Relaxed structures: I4/mmm Sr2ZnN2(110) on Ibam Na3AgO2(011)

2 cells of Sr2ZnN2(110) on 2 of Na3AgO2(011), with [1-11] along [11-1]; the film is strained by −0.6% and −4.2% in the plane and +1.6% along its normal. The learned potential PET-MAD placed the film on the substrate, for up to three pairs of terminations. DFT then relaxed up to 6 Å on each side of the interface, with the rest of the substrate held and the rest of the film rigid, and the same atoms of each slab alone.

The interface (20 Ag, 36 N, 60 Na, 40 O, 36 Sr and 18 Zn atoms), relaxed in r2SCAN+rVV10:
210
Lattice="2.6988 6.1261 0 -8.0963 6.1261 0 0 0 64" pbc="T T F"
Na -2.624 6.602 7.428
O -3.939 5.061 8.225
O 1.228 4.897 8.388
Na -2.829 3.223 8.694
Ag -0.102 6.324 8.717
Na -0.049 3.137 8.786
Ag -5.383 6.409 8.768
Na -5.55 9.382 8.809
Na -2.715 9.623 8.83
O -1.595 7.687 9.264
O -6.794 7.661 9.562
Na -5.427 11.918 9.898
Na -2.707 5.659 10.1
O -1.519 3.618 10.561
O -4.17 9.839 10.585
Ag 0.001 4.925 11.246
Na -0.008 7.896 11.231
Ag -5.4 4.998 11.32
Na -5.358 7.96 11.309
Na -2.696 8.153 11.333
Na 0.015 1.98 11.397
O 1.457 6.25 11.992
O -3.894 6.266 12.022
Na -5.409 10.439 12.545
Na -2.684 4.26 12.586
O -6.609 8.43 13.164
O -1.212 8.43 13.164
Na -5.397 6.559 13.809
Na 0 6.559 13.809
Na 0 0.621 13.911
Ag 0 3.59 13.86
Na -2.699 6.747 13.911
Ag -2.699 9.716 13.86
O -1.487 4.876 14.556
O -4.186 11.002 14.556
Na -2.699 2.896 15.142
Na -5.397 9.022 15.142
O -4.186 7.042 15.729
O 1.212 7.042 15.729
Ag 0 2.202 16.424
Na -5.397 5.171 16.373
Na 0 5.171 16.373
Ag -2.699 8.328 16.424
Na -2.699 5.359 16.475
Na -5.397 11.485 16.475
O -3.911 3.488 17.12
O 1.487 3.488 17.12
Na -5.397 7.634 17.707
Na 0 7.634 17.707
O -6.609 5.654 18.293
O -1.212 5.654 18.293
Na 0 3.783 18.938
Na -2.699 9.909 18.938
Ag 0 0.814 18.989
Na -2.699 3.971 19.04
Ag -2.699 6.94 18.989
Na -5.397 10.097 19.04
O -1.487 2.1 19.685
O -4.186 8.226 19.685
Na -5.397 6.246 20.271
Na 0 6.246 20.271
O -4.186 4.266 20.857
O 1.212 4.266 20.857
Na 0 2.395 21.502
Na -2.699 8.521 21.502
Na -2.699 2.583 21.604
Ag -2.699 5.552 21.553
Na -5.397 8.709 21.604
Ag -5.397 11.678 21.553
O -6.609 6.838 22.249
O -1.212 6.838 22.249
Na -5.397 4.858 22.835
Na 0 4.858 22.835
O -1.212 2.878 23.422
O -3.911 9.004 23.422
Na 0 1.007 24.067
Ag -2.699 4.164 24.118
Na -2.699 7.133 24.067
Ag -5.397 10.29 24.118
Na -5.397 7.321 24.169
Na 0 7.321 24.169
O -4.186 5.45 24.814
O 1.212 5.45 24.814
Na 0 3.47 25.4
Na -2.699 9.596 25.4
O -6.884 7.616 25.986
O -1.487 7.616 25.986
Na -2.699 5.745 26.631
Na -5.397 11.871 26.631
Ag -2.699 2.776 26.682
Na -5.397 5.933 26.733
Na 0 5.933 26.733
Ag -5.397 8.902 26.682
O -1.212 4.062 27.378
O -3.911 10.188 27.378
Na -2.71 8.238 27.926
Na 0.006 2.056 28.011
O -3.926 6.248 28.532
O 1.497 6.218 28.576
Na -2.693 4.356 29.157
Ag 0.015 7.519 29.231
Na -5.372 10.476 29.209
Na 0.023 4.54 29.289
Na -5.39 4.573 29.319
Ag -5.425 7.51 29.278
O -1.488 8.802 29.918
O -6.901 8.787 29.985
Na -2.754 6.899 30.385
Na -0.028 0.604 30.751
O -1.449 4.849 31.047
O -4.126 10.893 31.117
Na -2.776 3.016 31.725
Ag -0.042 6.256 31.78
Na -5.492 9.197 31.81
Na 0.008 3.176 31.86
Ag -5.523 6.189 31.926
Na -2.681 9.274 31.852
O -1.369 1.491 32.633
Na -2.598 5.723 32.684
O -4.02 7.524 32.663
N 1.301 3.446 34.136
N -4.036 3.534 34.09
Zn -6.814 7.757 34.332
Zn -1.373 7.833 34.342
Sr 1.353 5.902 34.474
Sr -4.109 9.686 34.486
Sr -1.377 3.513 34.572
N -1.444 6.055 34.745
Sr -4.235 5.942 34.777
N -6.814 6.021 34.846
N -1.41 3.278 37.185
Sr 1.294 3.414 37.204
N -4.091 9.408 37.164
Zn -1.415 1.486 37.28
Sr -4.105 3.417 37.283
Sr -6.845 5.742 37.347
Sr -1.392 5.75 37.295
Zn -4.104 7.63 37.345
N -4.118 5.835 37.413
N 1.274 5.824 37.371
N -4.111 3.28 40.043
N 1.286 3.281 40.043
Sr -1.412 3.394 40.041
Sr -4.111 5.702 40.041
Sr 1.287 5.702 40.041
N -6.809 5.815 40.042
N -1.412 5.815 40.042
Zn -6.81 7.611 40.042
Zn -1.413 7.611 40.042
Sr -4.111 9.52 40.041
Zn -1.413 1.485 42.801
N -1.412 3.281 42.801
Sr -4.111 3.394 42.8
Sr 1.287 3.394 42.8
Sr -6.809 5.702 42.8
Sr -1.412 5.702 42.8
N -4.111 5.815 42.8
N 1.287 5.815 42.8
Zn -4.111 7.611 42.801
N -4.111 9.406 42.801
N -4.111 3.28 45.56
N 1.286 3.281 45.56
Sr -1.412 3.394 45.559
Sr -4.111 5.702 45.558
Sr 1.287 5.702 45.558
N -6.809 5.815 45.559
N -1.412 5.815 45.559
Zn -6.81 7.611 45.559
Zn -1.413 7.611 45.559
Sr -4.111 9.52 45.559
Zn -1.413 1.485 48.318
N -1.412 3.281 48.318
Sr -4.111 3.394 48.317
Sr 1.287 3.394 48.317
Sr -6.809 5.702 48.317
Sr -1.412 5.702 48.317
N -4.111 5.815 48.318
N 1.287 5.815 48.318
Zn -4.111 7.611 48.318
N -4.111 9.406 48.318
N -4.111 3.28 51.077
N 1.286 3.281 51.077
Sr -1.412 3.394 51.076
Sr -4.111 5.702 51.075
Sr 1.287 5.702 51.075
N -6.809 5.815 51.076
N -1.412 5.815 51.076
Zn -6.81 7.611 51.077
Zn -1.413 7.611 51.077
Sr -4.111 9.52 51.076
Zn -1.414 1.485 53.837
N -1.414 3.275 53.843
Sr -4.112 3.385 53.809
Sr 1.286 3.385 53.809
Sr -6.811 5.714 53.807
Sr -1.414 5.714 53.807
N -4.116 5.821 53.84
N 1.281 5.821 53.84
Zn -4.113 7.611 53.837
N -4.113 9.401 53.843
N -4.112 3.273 56.473
N 1.285 3.273 56.473
Sr -1.412 3.445 56.524
Sr -4.11 5.655 56.524
Sr 1.288 5.655 56.524
N -6.82 5.822 56.47
N -1.423 5.822 56.47
Sr -4.11 9.571 56.524
Zn -6.812 7.611 56.598
Zn -1.415 7.611 56.598

The strained slab of I4/mmm Sr2ZnN2(110) alone (36 N, 36 Sr and 18 Zn atoms), relaxed in r2SCAN+rVV10:
90
Lattice="2.6988 6.1261 0 -8.0963 6.1261 0 0 0 35.84" pbc="T T F"
Zn -6.805 7.585 6.873
Zn -1.408 7.585 6.873
N -4.105 3.249 7.009
N 1.292 3.249 7.009
Sr -1.407 3.412 6.952
Sr -4.105 5.631 6.951
Sr 1.292 5.632 6.951
N -6.807 5.795 7.009
N -1.41 5.795 7.009
Sr -4.106 9.538 6.952
Zn -1.407 1.46 9.643
N -1.407 3.25 9.639
N -4.106 5.795 9.638
N 1.291 5.795 9.638
Zn -4.106 7.586 9.643
N -4.105 9.376 9.639
Sr -4.105 3.355 9.663
Sr 1.292 3.355 9.663
Sr -6.804 5.69 9.663
Sr -1.407 5.69 9.663
N -4.105 3.255 12.403
N 1.292 3.255 12.403
Sr -1.406 3.369 12.402
Sr -4.105 5.677 12.402
Sr 1.293 5.677 12.402
N -6.803 5.79 12.403
N -1.406 5.79 12.403
Zn -6.804 7.586 12.403
Zn -1.407 7.586 12.403
Sr -4.105 9.495 12.402
Zn -1.407 1.46 15.162
N -1.407 3.255 15.162
Sr -4.105 3.369 15.161
Sr 1.292 3.369 15.161
Sr -6.804 5.677 15.161
Sr -1.406 5.677 15.161
N -4.105 5.79 15.161
N 1.293 5.79 15.161
Zn -4.106 7.586 15.162
N -4.105 9.381 15.162
N -4.105 3.255 17.921
N 1.292 3.255 17.921
Sr -1.406 3.369 17.919
Sr -4.105 5.677 17.919
Sr 1.293 5.677 17.919
N -6.803 5.79 17.92
N -1.406 5.79 17.92
Zn -6.804 7.586 17.92
Zn -1.407 7.586 17.92
Sr -4.105 9.495 17.919
Zn -1.407 1.46 20.679
N -1.407 3.255 20.679
Sr -4.105 3.369 20.678
Sr 1.292 3.369 20.678
Sr -6.804 5.677 20.678
Sr -1.406 5.677 20.678
N -4.105 5.79 20.678
N 1.293 5.79 20.678
Zn -4.106 7.586 20.679
N -4.105 9.381 20.679
N -4.105 3.255 23.438
N 1.292 3.255 23.438
Sr -1.406 3.369 23.437
Sr -4.105 5.677 23.436
Sr 1.293 5.677 23.436
N -6.803 5.79 23.437
N -1.406 5.79 23.437
Zn -6.804 7.586 23.438
Zn -1.407 7.586 23.438
Sr -4.105 9.495 23.437
Zn -1.408 1.46 26.198
N -1.408 3.25 26.204
Sr -4.106 3.36 26.17
Sr 1.292 3.36 26.17
Sr -6.806 5.689 26.168
Sr -1.408 5.689 26.168
N -4.11 5.795 26.201
N 1.287 5.795 26.201
Zn -4.107 7.586 26.198
N -4.107 9.376 26.204
N -4.106 3.248 28.834
N 1.291 3.248 28.834
N -6.815 5.797 28.831
N -1.417 5.797 28.831
Sr -1.406 3.42 28.884
Sr -4.104 5.63 28.885
Sr 1.294 5.63 28.885
Sr -4.105 9.546 28.884
Zn -6.806 7.586 28.959
Zn -1.409 7.586 28.959

The interface (20 Ag, 36 N, 60 Na, 40 O, 36 Sr and 18 Zn atoms), relaxed in r2SCAN+rVV10:
210
Lattice="2.6988 6.1261 0 -8.0963 6.1261 0 0 0 64" pbc="T T F"
O -6.663 6.215 6.824
Na -5.381 10.643 7.048
Na -5.205 4.575 7.199
Ag -5.313 7.647 7.183
O -3.905 8.991 7.893
Na -2.779 6.979 8.4
Na 0.136 0.747 8.452
O -3.897 5.041 9.118
O 1.516 5.09 9.09
Na -2.8 3.247 9.724
Ag -5.407 6.347 9.739
Ag 0.033 6.376 9.652
Na -5.36 9.311 9.653
Na -2.747 9.513 9.782
Na 0.136 3.472 9.87
O -1.463 7.633 10.354
O -6.913 7.665 10.429
Na -2.701 5.696 11.01
Na -5.378 11.786 11.038
O -1.474 3.693 11.552
O -4.185 9.801 11.613
Na -5.401 7.939 12.231
Na 0.008 7.935 12.221
Na 0.002 2.001 12.349
Ag -5.393 4.97 12.286
Ag -0.005 4.987 12.289
Na -2.695 8.132 12.334
O -3.911 6.264 12.978
O 1.487 6.264 12.978
Na -2.699 4.284 13.564
Na -5.397 10.41 13.564
O -6.609 8.43 14.15
O -1.212 8.43 14.15
Ag 0 3.59 14.846
Na -5.397 6.559 14.795
Na 0 6.559 14.795
Ag -2.699 9.716 14.846
Na 0 0.621 14.897
Na -2.699 6.747 14.897
O -1.487 4.876 15.542
O -4.186 11.002 15.542
Na -2.699 2.896 16.128
Na -5.397 9.022 16.128
O -4.186 7.042 16.715
O 1.212 7.042 16.715
Ag 0 2.202 17.411
Na -5.397 5.171 17.36
Na 0 5.171 17.36
Ag -2.699 8.328 17.411
Na -2.699 5.359 17.462
Na -5.397 11.485 17.462
O -3.911 3.488 18.107
O 1.487 3.488 18.107
Na -5.397 7.634 18.693
Na 0 7.634 18.693
O -6.609 5.654 19.279
O -1.212 5.654 19.279
Na 0 3.783 19.924
Na -2.699 9.909 19.924
Ag 0 0.814 19.975
Na -2.699 3.971 20.026
Ag -2.699 6.94 19.975
Na -5.397 10.097 20.026
O -1.487 2.1 20.671
O -4.186 8.226 20.671
Na -5.397 6.246 21.257
Na 0 6.246 21.257
O -4.186 4.266 21.843
O 1.212 4.266 21.843
Na 0 2.395 22.488
Ag -2.699 5.552 22.539
Na -2.699 8.521 22.488
Ag -5.397 11.678 22.539
Na -2.699 2.583 22.59
Na -5.397 8.709 22.59
O -6.609 6.838 23.235
O -1.212 6.838 23.235
Na -5.397 4.858 23.822
Na 0 4.858 23.822
O -1.212 2.878 24.408
O -3.911 9.004 24.408
Na 0 1.007 25.053
Ag -2.699 4.164 25.104
Na -2.699 7.133 25.053
Ag -5.397 10.29 25.104
Na -5.397 7.321 25.155
Na 0 7.321 25.155
O -4.186 5.45 25.8
O 1.212 5.45 25.8
Na 0 3.47 26.386
Na -2.699 9.596 26.386
O -6.884 7.616 26.972
O -1.487 7.616 26.972
Na -2.696 5.749 27.621
Na -5.401 11.869 27.624
Ag -2.697 2.772 27.666
Na -5.389 5.948 27.731
Na -0.008 5.945 27.744
Ag -5.399 8.908 27.662
O -3.909 10.206 28.323
O -1.224 4.064 28.405
Na -0.017 2.065 28.926
Na -2.723 8.203 28.931
O -3.865 6.22 29.575
O 1.462 6.235 29.606
Na -2.792 4.308 30.107
Ag -5.389 7.515 30.216
Na -5.341 10.476 30.168
Na 0.094 4.517 30.272
Na -5.431 4.595 30.293
Ag -0.027 7.497 30.293
O -6.899 8.814 30.774
O -1.509 8.798 30.787
Na 0.067 0.768 31.514
Na -2.918 7.13 31.698
O -4.161 11.001 32.03
Na -5.735 9.385 32.72
Na -2.233 9.53 32.781
Ag -5.626 6.379 32.875
O -4.101 7.834 33.498
N -3.907 3.617 35.02
Zn -1.172 7.936 35.048
N 1.416 3.616 35.08
Zn -6.665 7.933 35.119
Sr -3.955 9.818 35.141
Sr -1.223 3.773 35.161
Sr -3.851 6.094 35.246
Sr 1.486 5.99 35.261
N -1.152 6.16 35.305
N -6.668 6.156 35.358
N -1.233 3.525 37.816
N -3.928 9.642 37.843
Zn -1.224 1.735 37.884
Sr -3.928 3.645 37.85
Sr 1.473 3.63 37.877
Sr -6.612 5.957 37.924
Sr -1.215 5.973 37.937
N 1.475 6.066 37.926
Zn -3.92 7.857 37.924
N -3.903 6.068 37.959
N -3.921 3.516 40.644
N 1.476 3.516 40.644
Sr -1.222 3.629 40.643
Sr -3.921 5.937 40.643
Sr 1.477 5.937 40.643
N -6.62 6.05 40.644
N -1.222 6.05 40.644
Zn -6.62 7.846 40.644
Zn -1.223 7.846 40.644
Sr -3.921 9.755 40.643
Zn -1.223 1.72 43.403
N -1.223 3.516 43.403
Sr -3.921 3.629 43.402
Sr 1.476 3.629 43.402
Sr -6.62 5.937 43.401
Sr -1.222 5.937 43.401
N -3.921 6.05 43.402
N 1.477 6.05 43.402
Zn -3.921 7.846 43.403
N -3.921 9.642 43.403
N -3.921 3.516 46.161
N 1.476 3.516 46.161
Sr -1.222 3.629 46.16
Sr -3.921 5.937 46.16
Sr 1.477 5.937 46.16
N -6.62 6.05 46.161
N -1.222 6.05 46.161
Zn -6.62 7.846 46.161
Zn -1.223 7.846 46.161
Sr -3.921 9.755 46.16
Zn -1.223 1.72 48.92
N -1.223 3.516 48.92
Sr -3.921 3.629 48.919
Sr 1.476 3.629 48.919
Sr -6.62 5.937 48.919
Sr -1.222 5.937 48.919
N -3.921 6.05 48.919
N 1.477 6.05 48.919
Zn -3.921 7.846 48.92
N -3.921 9.642 48.92
N -3.921 3.516 51.679
N 1.476 3.516 51.679
Sr -1.222 3.629 51.678
Sr -3.921 5.937 51.677
Sr 1.477 5.937 51.677
N -6.62 6.05 51.678
N -1.222 6.05 51.678
Zn -6.62 7.846 51.678
Zn -1.223 7.846 51.678
Sr -3.921 9.755 51.678
Zn -1.224 1.72 54.438
N -1.224 3.511 54.445
Sr -3.922 3.62 54.411
Sr 1.476 3.62 54.411
Sr -6.622 5.949 54.409
Sr -1.224 5.949 54.409
N -3.927 6.056 54.442
N 1.471 6.056 54.442
Zn -3.923 7.846 54.438
N -3.923 9.637 54.445
N -3.922 3.508 57.075
N 1.475 3.508 57.075
Sr -1.222 3.68 57.125
Sr -3.92 5.89 57.126
Sr 1.477 5.89 57.126
N -6.631 6.057 57.072
N -1.233 6.057 57.072
Sr -3.921 9.806 57.125
Zn -6.623 7.846 57.199
Zn -1.225 7.846 57.199
